Relaxed surfaces of Sr5Ta6O20 (P21)

Miller indices refer to the conventional cell with roughly a = 7.9 Å, b = 5.6 Å, c = 19.3 Å, beta = 95.9°. A slab's termination, or an adsorbate's site, needn't be the most stable one. Unless it was free, the lattice is the bulk crystal's, which may come from another functional.

A (001) slab (40 O, 10 Sr and 12 Ta atoms), relaxed in r2SCAN+rVV10:
62
Lattice="5.6459 0 0 0 7.8889 0 0 0 32.4859" pbc="T T F"
O 1.004 0.148 7.795
O 1.005 3.796 7.796
Sr 2.244 5.916 7.9
O 3.821 4.092 8.096
O 3.821 7.741 8.096
Sr 2.504 1.972 8.595
Ta 5.35 3.954 9.073
Ta 5.35 7.88 9.073
O 5.162 1.972 9.403
O 0.078 5.917 9.407
O 1.396 0.269 10.602
O 1.396 3.675 10.603
O 4.265 4.034 10.932
O 4.265 7.799 10.931
Ta 2.663 0.029 11.98
Sr 5.51 1.972 11.97
Ta 2.663 3.915 11.98
Sr 5.505 5.917 12.031
O 2.468 5.917 12.082
O 2.905 1.972 12.215
O 1.126 0.042 13.336
O 1.126 3.902 13.336
O 4.02 4.203 13.573
O 4.02 7.63 13.573
O 5.353 1.972 14.824
O 0.079 5.917 14.821
Ta 5.465 0.008 14.858
Ta 5.465 3.937 14.858
Sr 2.637 5.917 14.872
O 1.338 0.107 16.164
O 1.338 3.838 16.164
O 4.161 4.051 16.322
O 4.16 7.782 16.322
Sr 5.46 1.972 17.614
Ta 2.642 3.952 17.627
Ta 2.642 7.881 17.628
O 2.902 1.972 17.665
O 2.53 5.917 17.662
O 1.197 0.259 18.913
O 1.197 3.686 18.913
O 3.949 3.987 19.15
O 3.949 7.846 19.15
O 0.082 5.917 20.271
O 5.29 1.972 20.404
Sr 2.682 1.972 20.455
Ta 5.486 3.974 20.506
Sr 2.687 5.917 20.516
Ta 5.486 7.86 20.506
O 1.442 0.09 21.555
O 1.442 3.855 21.554
O 4.219 4.214 21.883
O 4.219 7.62 21.884
O 2.901 1.972 23.079
O 2.339 5.917 23.083
Ta 2.527 0.009 23.413
Ta 2.527 3.935 23.413
Sr 5.327 5.917 23.891
O 0.998 0.148 24.39
O 0.998 3.797 24.39
Sr 5.067 1.972 24.586
O 3.828 4.093 24.69
O 3.827 7.741 24.69

A (100) slab (80 O, 20 Sr and 24 Ta atoms), relaxed in r2SCAN+rVV10:
124
Lattice="5.6459 0 0 0 19.2224 0 0 0 30.9881" pbc="T T F"
O 2.698 18.831 7.359
O 1.091 16.107 7.495
O 4.107 16.012 7.697
O 1.299 13.426 7.925
Ta 2.606 17.122 7.918
Ta 5.507 14.633 8.22
O 3.754 10.551 8.299
O 4.079 13.408 8.326
O 1.136 10.651 8.516
Ta 2.51 11.87 8.549
Sr 2.286 8.473 8.691
O 0.233 6.611 8.854
Sr 5.621 4.078 9.129
O 2.484 3.71 9.169
Sr 2.635 1.153 9.319
O 0.061 1.464 9.372
O 2.532 17.329 9.762
O 0.074 14.972 10.017
Sr 2.751 14.762 10.269
O 3.981 8.223 10.398
Sr 5.244 10.537 10.422
O 2.576 12.216 10.375
Ta 5.456 7.075 10.611
O 1.042 8.502 10.742
O 4.255 5.322 10.798
Ta 2.671 4.21 10.985
O 4.009 2.644 11.137
O 1.342 5.578 11.112
Ta 5.49 1.396 11.223
O 4.156 19.103 11.325
O 1.11 2.912 11.376
O 1.362 0.053 11.487
Ta 2.682 17.887 11.776
O 4.013 16.326 11.862
O 4.207 13.609 12.026
Ta 5.505 14.98 12.139
O 1.233 16.548 12.1
O 1.466 13.909 12.228
O 3.774 10.679 12.407
O 1.044 11.124 12.483
Ta 2.573 12.108 12.46
Sr 2.681 8.43 12.582
O 5.208 7.046 12.741
Sr 5.499 4.453 12.963
O 2.899 4.271 13.059
O 5.39 1.517 13.358
O 2.881 18.051 13.658
Sr 5.497 18.058 13.719
O 5.346 15.288 14.006
Sr 2.706 15.227 14.085
O 2.869 12.593 14.301
O 1.078 8.793 14.449
Sr 5.225 10.903 14.447
Ta 5.421 7.481 14.618
O 1.276 5.896 14.698
O 4.007 8.677 14.714
Ta 2.68 4.629 14.891
O 4.194 5.793 14.998
Ta 5.488 1.766 15.213
O 1.197 3.224 15.171
O 1.298 0.42 15.394
O 4.086 3.144 15.419
O 4.121 0.39 15.594
O 1.263 16.888 15.569
O 4.02 16.808 15.817
Ta 2.665 18.267 15.775
O 1.371 14.24 15.99
Ta 5.503 15.404 16.097
O 1.184 11.356 16.275
O 4.099 14.136 16.29
Ta 2.599 12.552 16.37
Sr 2.402 9.13 16.541
O 3.901 11.24 16.539
O 0.046 7.44 16.688
Sr 5.529 4.806 16.903
O 2.523 4.744 16.982
O 0.058 1.981 17.331
Sr 2.674 1.974 17.269
O 2.567 18.516 17.63
O 0.076 15.762 17.929
Sr 2.676 15.579 18.025
O 2.385 12.986 18.247
Sr 5.504 11.602 18.406
Ta 5.396 7.925 18.528
O 3.867 8.909 18.505
O 0.951 9.353 18.581
Ta 2.682 5.052 18.849
O 4.289 6.124 18.76
O 4.056 3.484 18.889
O 1.385 6.423 18.962
O 1.19 3.707 19.126
Ta 5.505 2.145 19.212
O 4.184 0.757 19.501
O 3.933 17.121 19.612
O 1.333 0.93 19.663
Ta 2.667 18.636 19.765
O 4.165 14.455 19.876
O 1.186 17.389 19.851
Ta 5.494 15.822 20.003
O 3.865 11.531 20.246
O 1.432 14.711 20.19
Ta 2.633 12.957 20.377
O 5.399 7.817 20.613
Sr 2.421 9.496 20.566
O 1.158 11.81 20.59
Sr 5.574 5.27 20.719
O 2.897 5.061 20.971
O 5.355 2.703 21.227
O 2.884 18.569 21.616
Sr 5.458 18.88 21.67
O 5.307 16.322 21.819
Sr 2.798 15.955 21.859
O 3.056 13.422 22.134
Sr 5.109 11.56 22.297
Ta 5.333 8.163 22.439
O 3.959 9.382 22.472
O 1.256 6.625 22.663
O 0.931 9.482 22.689
Ta 2.685 5.4 22.768
Ta 5.429 2.91 23.07
O 4.122 6.607 23.063
O 1.284 4.021 23.291
O 3.914 3.926 23.493
O 5.521 1.201 23.629

A (100) slab (120 O, 30 Sr and 36 Ta atoms), relaxed in r2SCAN+rVV10:
186
Lattice="5.6459 0 0 0 19.2224 0 0 0 38.8353" pbc="T T F"
O 2.687 18.841 7.365
O 1.077 16.116 7.468
O 4.09 16.016 7.685
O 1.304 13.436 7.927
Ta 2.592 17.128 7.908
Ta 5.501 14.638 8.198
O 3.733 10.536 8.255
O 4.084 13.404 8.289
O 1.119 10.658 8.536
Ta 2.503 11.862 8.528
Sr 2.26 8.46 8.714
O 0.246 6.621 8.886
Sr 5.622 4.094 9.15
O 2.472 3.714 9.206
Sr 2.623 1.176 9.326
O 0.045 1.491 9.389
O 2.515 17.311 9.755
O 0.049 14.986 9.996
Sr 2.756 14.756 10.238
O 3.971 8.218 10.408
Sr 5.199 10.526 10.415
O 2.626 12.205 10.352
Ta 5.454 7.08 10.646
O 4.25 5.322 10.816
O 1.031 8.512 10.774
Ta 2.665 4.221 11.027
O 1.34 5.592 11.145
Ta 5.476 1.413 11.243
O 3.985 2.638 11.175
O 4.144 19.095 11.31
O 1.088 2.921 11.413
O 1.354 0.055 11.467
Ta 2.667 17.893 11.751
O 3.997 16.322 11.867
O 4.204 13.604 12.011
Ta 5.499 14.979 12.113
O 1.216 16.557 12.098
O 1.466 13.919 12.176
O 3.733 10.659 12.416
O 1.003 11.168 12.429
Ta 2.557 12.105 12.424
Sr 2.696 8.358 12.603
O 5.196 7.043 12.768
Sr 5.489 4.47 13.001
O 2.9 4.299 13.082
O 5.374 1.454 13.372
O 2.862 18.072 13.644
Sr 5.481 18.07 13.697
O 5.352 15.252 13.99
Sr 2.691 15.229 14.051
O 2.819 12.619 14.27
O 1.084 8.802 14.443
Sr 5.238 10.885 14.411
O 1.277 5.917 14.707
Ta 5.436 7.484 14.663
O 4.018 8.68 14.723
Ta 2.669 4.645 14.931
O 4.185 5.802 15.035
O 1.158 3.234 15.106
Ta 5.472 1.787 15.231
O 1.288 0.416 15.426
O 4.056 3.134 15.393
O 1.251 16.878 15.524
O 4.094 0.386 15.634
Ta 2.653 18.275 15.719
O 4.018 16.807 15.76
O 1.362 14.249 16.003
Ta 5.488 15.409 16.048
O 1.185 11.338 16.265
Ta 2.588 12.548 16.312
O 4.088 14.15 16.256
Sr 2.425 9.101 16.529
O 3.898 11.253 16.461
O 0.076 7.433 16.705
Sr 5.514 4.814 16.95
O 2.477 4.684 16.999
O 0.053 2.037 17.288
Sr 2.651 2.008 17.273
O 2.533 18.366 17.624
O 0.038 15.806 17.912
Sr 2.671 15.605 17.98
O 2.437 12.998 18.207
O 4.015 9.055 18.417
Sr 5.466 11.396 18.361
Ta 5.437 7.905 18.594
O 1.078 9.257 18.608
O 4.213 6.163 18.724
O 4.048 3.495 18.891
Ta 2.657 5.057 18.914
O 1.308 6.378 18.986
O 1.157 3.672 19.145
Ta 5.479 2.178 19.209
O 4.117 0.759 19.315
O 1.294 0.861 19.52
Ta 2.656 18.664 19.626
O 3.98 17.171 19.691
O 4.131 14.465 19.85
Ta 5.48 15.785 19.921
O 1.225 17.347 19.944
O 1.39 14.679 20.111
O 3.901 11.585 20.227
Ta 2.614 12.938 20.242
O 1.192 11.787 20.419
Sr 2.643 9.447 20.474
O 5.26 7.845 20.628
O 2.861 5.036 20.923
Sr 5.494 5.238 20.856
O 5.356 2.477 21.211
O 2.876 18.806 21.547
Sr 5.474 18.835 21.562
O 5.3 16.158 21.837
Sr 2.691 16.029 21.886
O 2.899 13.41 22.13
Sr 5.248 11.742 22.307
O 1.075 9.59 22.374
Ta 5.411 8.294 22.523
O 1.265 6.693 22.579
O 4.008 9.505 22.57
Ta 2.665 5.434 22.787
O 4.185 6.594 22.833
Ta 5.476 2.567 23.116
O 1.195 4.036 23.075
O 1.271 1.235 23.201
O 4.074 3.964 23.311
O 4.111 1.204 23.409
O 1.233 17.708 23.443
Ta 2.649 19.055 23.604
O 3.981 17.609 23.729
O 1.362 15.041 23.8
Ta 5.492 16.198 23.905
O 1.195 12.163 24.112
O 4.1 14.926 24.129
Ta 2.613 13.358 24.172
Sr 2.415 9.957 24.424
O 3.907 12.041 24.393
O 5.642 8.223 24.565
O 2.529 5.59 24.846
Sr 5.514 5.613 24.785
Sr 2.658 2.772 25.138
O 0.039 2.77 25.191
O 2.551 0.167 25.463
Sr 2.666 16.372 25.834
O 0.077 16.544 25.753
O 2.373 13.799 26.067
Sr 5.519 12.485 26.232
Ta 5.38 8.737 26.411
O 3.826 9.675 26.406
O 0.91 10.184 26.419
O 4.039 4.286 26.737
Ta 2.676 5.863 26.723
O 4.289 6.924 26.659
O 1.382 7.239 26.825
O 1.174 4.521 26.968
Ta 5.49 2.949 27.085
O 4.177 1.566 27.368
O 3.911 17.921 27.422
O 1.321 1.748 27.526
Ta 2.653 0.207 27.593
O 4.163 15.251 27.691
O 1.162 18.205 27.66
Ta 5.488 16.622 27.809
O 1.428 15.52 28.02
O 3.854 12.331 28.061
Ta 2.631 13.763 28.19
Sr 2.376 10.317 28.421
O 1.148 12.625 28.427
O 5.449 8.638 28.484
Sr 5.579 6.087 28.597
O 2.872 5.857 28.839
O 5.338 3.531 29.08
O 2.868 0.129 29.446
Sr 5.446 0.444 29.509
O 5.295 17.128 29.629
Sr 2.799 16.749 29.685
O 3.069 14.222 29.949
Sr 5.083 12.382 30.122
Ta 5.326 8.981 30.308
O 3.942 10.185 30.299
O 1.261 7.439 30.547
Ta 2.678 6.205 30.637
O 0.91 10.306 30.581
Ta 5.415 3.715 30.928
O 4.127 7.407 30.909
O 1.267 4.827 31.15
O 3.9 4.727 31.367
O 5.51 2.002 31.47

A (112) slab (120 O, 30 Sr and 36 Ta atoms), relaxed in r2SCAN+rVV10 with the first 72 atoms held:
186
Lattice="9.7011 0 0 -4.7347 21.7334 0 0 0 28.9016" pbc="T T F"
Ta 3.412 1.038 12.21
Ta 1.847 10.72 12.199
O 5.882 8.59 12.546
O -2.067 20.958 12.488
O 1.133 8.712 12.552
O 6.52 3.973 12.688
O 2.885 20.971 12.682
O 3.358 16.255 12.786
Ta 0.208 7.095 12.889
Ta -2.965 19.134 12.872
O -0.812 5.285 13.036
O 3.556 10.006 12.953
O 5.095 0.527 13.088
O 4.227 5.355 13.123
Sr 0.156 0.481 13.204
O 0.917 17.528 13.194
O 5.75 17.571 13.346
Ta 8.264 3.474 13.525
Ta 5.09 15.542 13.496
Sr 1.922 13.808 13.741
O 1.152 11.329 13.8
Sr -1.32 11.47 13.787
O 2.667 1.653 13.939
O 7.524 1.687 13.949
O 1.675 6.307 13.939
Sr 6.629 6.522 13.893
O 5.94 11.205 13.851
O 4.392 13.853 13.86
Sr 3.457 18.612 13.9
O -0.516 13.887 13.989
O -1.495 18.691 14.106
Ta 5.057 9.632 14.222
Ta 1.865 21.688 14.216
O 0.245 3.02 14.435
O 4.075 7.713 14.429
Sr 5.006 2.948 14.536
O -0.774 7.569 14.451
O -2.902 15.307 14.51
O 1.055 19.901 14.465
O -3.98 20.014 14.466
Ta 3.377 6.018 14.889
Ta 0.207 18.06 14.867
O 7.514 4.225 15.194
O 2.772 4.062 15.285
O 6.528 8.746 15.253
O 4.371 16.331 15.381
O 3.35 21.017 15.372
Ta 1.749 2.39 15.533
Ta -1.401 14.455 15.52
O -0.563 16.421 15.46
O 5.108 5.393 15.696
O 4.219 10.301 15.746
O 5.681 0.641 15.83
O -0.704 10.18 15.779
O -2.236 12.829 15.799
O 1.939 17.723 15.834
O 0.826 0.667 15.854
Sr 0.148 5.451 15.906
Sr 1.778 10.27 15.926
Sr 5.016 12.677 15.915
O 2.536 12.859 15.921
Sr -3.025 17.516 15.898
Ta -1.439 8.537 16.238
Ta 5.093 20.589 16.249
O 4.349 18.776 16.527
O 2.596 6.408 16.586
O 7.548 6.529 16.592
O 3.234 1.791 16.727
O -0.4 18.788 16.721
O 0.072 14.072 16.825
Ta 6.623 4.912 16.928
Ta 3.451 16.952 16.911
O 5.981 13.006 7.006
O 4.842 0.682 7.732
O 4.146 10.277 7.666
O -0.641 16.541 7.706
Sr -1.921 14.538 7.906
Ta 5.039 11.996 8.155
O 2.59 7.441 8.541
O -2.886 18.142 8.699
O 1.509 1.166 8.793
O 0.167 6.228 8.898
Ta 3.608 8.937 8.914
O 3.786 13.016 8.926
O -0.652 19.571 8.883
Sr 3.604 2.428 9.042
O 8.756 2.744 8.955
O -0.707 12.67 9.028
Ta 0.294 21.169 9.007
Ta -1.215 17.472 9.161
O 4.322 19.375 9.362
Sr -3.155 20.496 9.441
Ta 1.78 5.634 9.63
O 6.233 11.709 9.561
O 1.489 3.83 9.696
O 5.757 3.903 9.84
O 5.113 8.412 9.809
Sr 0.278 8.5 9.834
Sr 1.686 13.79 9.806
O -2.016 15.871 9.879
O 1.899 20.825 9.89
Ta 0.276 1.925 9.999
O -2.005 9.557 9.956
O 2.918 15.987 10.005
Sr 8.119 4.588 10.214
O 2.569 9.677 10.226
Ta -1.504 11.506 10.221
Sr 5.233 17.144 10.232
O 4.085 0.275 10.376
O 3.632 5.534 10.368
O 9.216 0.205 10.499
O 0.351 17.44 10.489
Ta 3.554 20.227 10.771
Ta 6.714 8.11 10.991
O 6.247 6.316 11.101
O 0.154 10.849 11.059
O 1.264 6.48 11.218
O 1.799 1.547 11.385
Ta 5.03 4.461 11.425
Ta 1.923 16.683 11.385
O -2.064 18.343 11.391
O 2.691 18.565 11.452
O -1.226 7.643 11.56
O 2.573 12.339 11.632
O 4.126 2.824 11.689
O -2.062 12.433 11.665
O 0.981 15.041 11.723
O 9.026 2.814 11.754
O 5.219 19.738 11.807
Sr 5.128 12.603 11.864
O 5.812 15.077 11.86
Sr 0.241 19.638 11.949
Sr 3.417 7.478 12.063
Sr -1.347 15.754 12.209
O 5.609 3.128 16.878
O 0.288 7.944 16.876
O 0.978 3.248 17.066
O -2.922 19.755 17.065
Sr 1.728 20.229 17.057
O 2.523 15.395 17.237
O -2.478 15.214 17.319
Ta 4.95 1.509 17.569
Ta 1.712 13.443 17.613
Sr 4.892 7.827 17.703
O 7.42 9.17 17.756
Sr -1.344 11.39 17.758
O 7.995 4.045 17.939
O 2.711 9.046 17.866
Sr 0.188 16.53 17.908
O 4.378 21.086 17.948
O -0.531 21.312 17.968
O 1.133 11.739 18.142
O 6.677 0.7 18.214
Sr 3.234 4.497 18.167
O 6.118 12.048 18.302
O 4.887 16.553 18.321
O 5.611 5.431 18.426
O 0.657 5.672 18.429
Ta -1.481 19.776 18.361
Ta 1.598 7.476 18.455
O 3.627 13.368 18.564
O 2.466 17.763 18.603
Sr 1.96 1.153 18.947
Ta -3.194 15.873 18.863
Ta 0.05 3.921 19.092
O -2.076 17.278 19.086
O -0.364 1.818 19.151
O 4.484 2.265 19.186
O 3.164 6.779 19.176
O 1.187 14.488 19.201
Ta 8.038 0.503 19.452
O 0.121 18.943 19.468
Ta 5.076 12.801 19.559
O 1.726 3.401 19.717
O -2.448 20.47 19.688
O 0.894 8.49 19.804
Sr 2.307 10.312 19.793
Sr 6.528 3.644 20.113
O 5.906 14.524 20.148
Sr 2.982 15.589 20.076
Ta 1.871 18.769 20.094
O 2.868 20.324 20.146
O 8.759 4.282 20.553
O 4.382 11.595 20.689
O 7.225 1.356 20.801
O 2.154 17.478 21.329

A (112) slab (200 O, 50 Sr and 60 Ta atoms), relaxed in r2SCAN+rVV10 with the first 72 atoms held:
310
Lattice="9.7011 0 0 -4.7347 21.7334 0 0 0 36.9802" pbc="T T F"
Ta -1.439 8.537 16.238
Ta 5.093 20.589 16.249
O 4.349 18.776 16.527
O 2.596 6.408 16.586
O 7.548 6.529 16.592
O 3.234 1.791 16.727
O -0.4 18.788 16.721
O 0.072 14.072 16.825
Ta 6.623 4.912 16.928
Ta 3.451 16.952 16.911
O 0.27 7.823 16.992
O 5.603 3.102 17.075
O -2.925 20.078 17.127
O 0.941 3.173 17.162
O -2.369 15.346 17.233
Sr 1.837 20.032 17.243
O 2.465 15.389 17.385
Ta 1.804 13.36 17.536
Ta 4.978 1.291 17.565
O 7.568 9.147 17.839
Sr 5.095 9.287 17.826
Sr -1.364 11.625 17.78
Sr 3.343 4.339 17.932
O 2.654 9.023 17.891
O 1.106 11.671 17.899
Sr 0.172 16.43 17.939
O 8.09 4.125 17.979
O 5.899 11.705 18.028
O -0.496 21.238 17.989
O 4.347 21.204 17.978
O 4.92 16.508 18.146
Ta 1.771 7.45 18.261
Ta -1.421 19.506 18.255
O 6.66 0.837 18.474
O 5.641 5.387 18.49
O 0.789 5.53 18.469
O 3.514 13.124 18.549
O -2.231 17.719 18.504
O 2.435 17.832 18.505
Sr 1.721 0.765 18.576
Ta 0.091 3.835 18.928
Ta -3.078 15.877 18.907
O 4.228 2.042 19.234
O 9.188 1.879 19.324
O 3.242 6.564 19.293
O 1.085 14.149 19.42
O 0.064 18.834 19.412
O 5.852 14.238 19.499
Ta 8.164 0.208 19.572
Ta 5.014 12.272 19.559
O 1.822 3.21 19.735
O 5.711 7.998 19.818
O 0.934 8.119 19.786
O 4.179 10.646 19.839
Sr 6.563 3.268 19.945
Sr 3.39 15.334 19.937
O -1.347 15.54 19.873
O -2.34 20.192 19.87
O 2.507 20.217 19.894
Sr -1.508 8.088 19.965
Sr 1.73 10.494 19.954
O -0.75 10.677 19.961
Ta 4.976 6.354 20.277
Ta 1.807 18.406 20.288
O -0.69 4.225 20.625
O 4.263 4.347 20.631
O 1.063 16.593 20.566
O 6.015 16.606 20.761
O 4.914 21.342 20.766
O 6.487 11.89 20.864
Ta 3.337 2.729 20.967
Ta 0.165 14.769 20.95
O 6.01 12.932 6.974
O 4.207 10.187 7.614
O -0.627 16.48 7.712
O 4.869 0.661 7.784
Sr -1.942 14.493 7.916
Ta 5.071 11.92 8.125
O 2.58 7.344 8.584
O -2.882 18.071 8.67
O 1.539 1.088 8.772
O 8.767 2.691 8.928
O 0.139 6.137 8.935
Ta 3.66 8.846 8.86
O 3.801 12.947 8.861
O -0.676 19.555 8.851
Sr 3.651 2.399 9.048
O -0.715 12.676 8.986
Ta 0.261 21.143 9.063
Ta -1.201 17.424 9.153
O 4.342 19.305 9.383
Sr -3.137 20.38 9.416
O 6.265 11.676 9.541
O 1.515 3.737 9.695
Ta 1.756 5.571 9.66
O 5.714 3.814 9.805
O 5.169 8.344 9.755
Sr 1.692 13.677 9.789
Ta 0.314 1.863 9.928
Sr 0.333 8.48 9.872
O -1.953 9.518 9.949
O -2.008 15.861 9.913
O 1.868 20.747 9.931
O 2.93 15.941 10.032
Sr 8.059 4.585 10.09
O 2.669 9.648 10.15
Ta -1.45 11.481 10.196
Sr 5.261 17.024 10.239
O 3.638 5.477 10.349
O 4.017 0.238 10.42
O 9.158 0.204 10.47
O 0.377 17.454 10.463
Ta 3.55 20.164 10.762
O 0.26 10.854 10.883
Ta 6.777 8.074 10.966
O 6.198 6.283 11.089
O 1.291 6.33 11.283
O -2.07 18.443 11.336
Ta 4.998 4.441 11.369
Ta 1.897 16.616 11.389
O 1.705 1.472 11.474
O -1.187 7.504 11.501
O 2.72 18.519 11.492
O 2.625 12.294 11.6
O 4.082 2.81 11.748
O 9.04 2.843 11.739
O -1.982 12.398 11.657
O 0.937 14.992 11.657
Sr 5.151 12.612 11.805
O 5.232 19.847 11.842
O 5.751 15.063 11.854
Sr 0.248 19.557 11.939
Sr 3.452 7.486 12.035
Ta 1.893 10.65 12.151
Ta 3.314 0.996 12.316
O 1.143 8.69 12.326
Sr -1.389 15.694 12.29
O 6.571 4.039 12.547
O 6.032 8.66 12.5
O -2.02 20.908 12.596
O 2.857 20.915 12.671
O 3.271 16.169 12.843
Ta 0.202 7.033 12.944
O 3.551 9.925 12.871
Ta -2.959 19.123 12.862
O 5.137 0.542 13.025
Sr 0.085 0.422 13.142
O -0.745 5.335 13.063
O 4.254 5.387 13.124
O 0.792 17.404 13.194
O 5.719 17.509 13.206
Ta 8.315 3.418 13.396
Ta 5.03 15.526 13.517
O 5.912 11.19 13.705
O 1.122 11.291 13.665
Sr 1.896 13.849 13.682
O 4.39 13.802 13.846
O 7.534 1.699 13.879
Sr 6.625 6.395 13.932
Sr -1.368 11.582 13.901
Sr 3.469 18.615 13.903
O 2.767 1.65 14.006
O 1.691 6.441 13.983
O -0.54 13.96 14.002
O -1.523 18.582 14.102
Ta 1.846 21.666 14.176
Ta 5.051 9.65 14.26
O 0.261 3.039 14.417
O -0.819 7.68 14.372
O 4.145 7.728 14.416
O 1.018 19.869 14.415
Sr 5.082 2.935 14.536
O -2.911 15.331 14.492
O -3.973 19.942 14.484
Ta 3.411 5.978 14.921
Ta 0.208 18.041 14.898
O 7.467 4.254 15.122
O 2.765 4.091 15.246
O 6.515 8.801 15.247
O 3.353 21.009 15.334
O 4.388 16.328 15.368
O -0.582 16.405 15.484
Ta 1.729 2.378 15.568
Ta -1.418 14.482 15.571
O 5.099 5.421 15.72
O 4.211 10.383 15.717
O 5.681 0.644 15.786
O 0.827 0.67 15.79
O -0.697 10.185 15.775
O -2.273 12.842 15.8
O 1.947 17.705 15.798
Sr 0.127 5.39 15.943
O 2.486 12.86 15.881
Sr -3.042 17.548 15.946
Sr 1.764 10.294 15.959
Sr 4.969 12.786 16.011
O 2.326 0.925 21.018
O 6.686 5.659 20.982
O 3.527 17.822 21.054
O 7.363 0.993 21.153
O 4.032 13.134 21.256
O -0.811 13.171 21.393
Sr -1.398 17.866 21.37
Ta -1.508 11.174 21.566
Ta -2.998 20.899 21.634
O 4.296 6.944 21.905
Sr 1.768 6.979 21.894
O 4.797 1.924 21.973
Sr 0.078 2.148 21.994
O -0.69 6.84 21.965
O 2.574 9.44 22.046
Sr 5.03 9.374 21.961
O 7.495 9.481 21.958
Sr -3.084 14.369 21.957
O 1.126 19.018 21.999
O -3.801 19.092 22.014
O 1.658 14.311 22.137
Ta 8.161 5.213 22.337
Ta 5.005 17.419 22.268
O 7.183 3.359 22.442
O 2.379 3.222 22.531
O -0.793 15.586 22.529
O -1.342 20.314 22.465
Sr 3.351 20.366 22.514
O 0.229 10.93 22.555
O 4.223 15.485 22.568
Ta 3.31 13.732 22.945
Ta 6.492 1.639 22.988
O -3.697 21.693 23.226
O -0.057 4.34 23.264
O 1.198 21.441 23.313
O -3.161 16.675 23.395
Ta 1.687 10.075 23.523
O -2.099 11.901 23.495
O 2.505 12.03 23.53
Ta 0.127 19.833 23.712
O 8.245 1.153 23.769
O 4.005 17.988 23.781
O 7.317 5.814 23.876
O 0.84 8.477 23.934
Sr 0.115 13.291 23.853
O 5.078 13.251 23.854
O -0.72 18.012 23.928
O 2.343 5.847 23.952
Sr -1.63 8.162 23.972
Sr 3.315 1.232 24.145
Sr 4.846 5.876 24.164
O 5.614 8.509 24.339
Ta -1.437 16.299 24.434
Ta 1.63 4.149 24.451
O -2.241 14.382 24.516
O 5.748 2.17 24.61
O 0.944 2.204 24.675
O 2.773 14.355 24.804
O 3.126 9.745 24.875
Ta 6.57 12.646 24.851
O 1.598 19.186 24.876
O 4.059 20.487 24.864
Ta 0.105 0.503 25.071
Sr 4.863 15.834 25.06
O 3.351 3.621 25.176
O 0.211 15.449 25.176
O -0.652 20.703 25.161
O 0.63 10.939 25.413
O 5.686 11.092 25.477
Sr 7.971 3.597 25.615
Ta 3.373 18.866 25.605
O 0.685 4.805 25.883
Sr 1.617 7.12 25.851
Ta 4.67 9.148 25.879
Sr 3.268 12.164 25.93
O 2.621 16.945 26.039
O 5.798 4.761 26.093
O -2.203 16.731 26.058
O -3.238 21.435 26.054
O 5.124 18.086 26.186
Sr 6.407 0.206 26.261
O 4.043 7.461 26.442
O -0.673 7.79 26.35
O -1.699 12.322 26.372
O 8.786 0.991 26.542
Ta 1.663 15.377 26.49
O 3.851 1.322 26.614
O 5.607 13.615 26.59
Ta 4.763 3.193 26.698
Ta -0.082 11.672 26.903
O 1.032 13.147 27.023
O 6.473 8.964 27.06
O 6.363 2.427 27.236
Sr 0.518 18.526 27.24
O 2.964 19.66 27.216
O -1.867 19.173 27.279
Ta -1.491 21.3 27.251
O 4.113 10.312 27.351
Ta -3.284 17.946 27.522
O 3.273 14.686 27.601
Ta -1.566 8.525 27.735
O 0.723 16.124 27.804
O 0.203 20.802 27.84
Sr 5.439 6.119 27.992
Sr 6.089 11.34 28.031
O 4.168 4.129 28.133
Ta 5.057 14.523 28.132
O -0.712 10.293 28.168
O 6.037 16.113 28.282
Sr 4.922 21.129 28.299
O -2.499 21.645 28.698
O 5.558 18.865 28.793
O 7.686 7.247 28.908
O 5.357 13.239 29.353
